Relaxed surfaces of Y2Pt2O7 (Fd-3m)

Miller indices refer to the conventional cell with roughly a = 10.2 Å. A slab's termination, or an adsorbate's site, needn't be the most stable one. Unless it was free, the lattice is the bulk crystal's, which may come from another functional.

A (331) slab (70 O, 20 Pt and 20 Y atoms), relaxed in r2SCAN with the first 42 atoms held:
110
Lattice="7.202 0 0 3.601 15.6965 0 0 0 26.728" pbc="T T F"
O 5.402 5.847 11.319
Pt 3.601 4.957 11.529
Pt 7.202 4.957 11.529
Pt 5.402 12.805 11.529
Y 9.003 12.805 11.529
O 1.801 4.066 11.739
O 3.854 11.624 12.068
O 6.949 11.624 12.068
O 5.402 1.588 12.323
O 1.801 1.239 12.406
Y 0 0 12.698
Y 3.601 0 12.698
O 3.348 6.551 12.743
O 7.455 6.551 12.743
Pt 1.801 7.848 12.698
Y 5.402 7.848 12.698
O 3.348 9.146 12.652
O 7.455 9.146 12.652
O 9.003 14.457 12.99
O 5.402 14.108 13.072
O 3.854 4.073 13.327
O 6.949 4.073 13.327
O 9.003 11.63 13.656
Y 1.801 2.891 13.866
Pt 5.402 2.891 13.866
Pt 3.601 10.74 13.866
Pt 7.202 10.74 13.866
O 5.402 9.849 14.076
O 3.854 1.71 14.405
O 6.949 1.71 14.405
O 5.402 7.022 14.742
O 1.801 7.371 14.66
Y 3.601 5.783 15.034
Y 7.202 5.783 15.034
Pt 5.402 13.631 15.034
Y 9.003 13.631 15.034
O 3.854 14.928 14.989
O 6.949 14.928 14.989
O 3.854 12.334 15.08
O 6.949 12.334 15.08
O 1.801 4.544 15.326
O 5.402 4.195 15.409
O 5.401 5.339 7.711
O 1.801 5.649 7.7
O 3.887 13.361 7.965
O 6.917 13.361 7.965
O 3.791 10.861 8.115
O 7.012 10.86 8.116
Y 9.003 12.023 8.103
Pt 5.402 12.057 8.149
Y 3.611 4.158 8.18
Y 7.192 4.157 8.18
O 1.8 2.919 8.298
O 5.402 2.583 8.394
O 3.355 8.078 8.656
O 7.449 8.078 8.655
O 5.402 15.661 9.034
Y 5.402 6.994 9.085
Pt 1.801 6.965 9.17
Pt 3.647 14.817 9.234
Pt 7.156 14.817 9.234
O 9.003 13.949 9.388
O 3.359 5.802 9.757
O 7.444 5.802 9.757
O 5.401 11.484 10.022
O 9.002 11.174 10.051
Y 1.801 2.028 10.246
Y 3.571 9.783 10.152
Y 7.231 9.783 10.152
Pt 5.402 2.074 10.333
O 3.847 3.344 10.347
O 6.956 3.344 10.348
O 3.852 0.755 10.416
O 6.951 0.755 10.416
O 5.401 8.666 10.622
O 9.002 8.3 10.731
O 3.832 13.991 11.01
O 6.971 13.991 11.011
O 3.345 9.857 15.64
O 7.458 9.857 15.64
O 1.801 1.694 16.016
Pt 3.599 0.801 16.236
Pt 7.204 0.801 16.236
Pt 9.003 8.726 16.227
Y 5.401 8.733 16.285
O 9.003 15.615 16.451
O 3.346 7.553 16.733
O 7.457 7.553 16.733
O 5.402 13.054 16.922
O 9.003 12.827 17.032
Y 1.801 3.606 17.346
Pt 5.402 3.586 17.285
O 3.807 4.856 17.258
O 6.996 4.856 17.258
O 3.873 2.383 17.432
O 6.93 2.383 17.432
Y 3.584 11.507 17.44
Y 7.219 11.507 17.44
O 5.402 10.352 17.662
O 9.003 10.051 17.761
O 3.898 15.562 17.981
O 6.905 15.562 17.981
O 5.402 7.263 18.284
Pt 3.612 6.439 18.434
Pt 7.192 6.439 18.434
Pt 5.401 14.326 18.363
Y 9.003 14.381 18.446
O 1.801 5.601 18.694
O 3.754 13.218 18.943
O 7.049 13.218 18.943
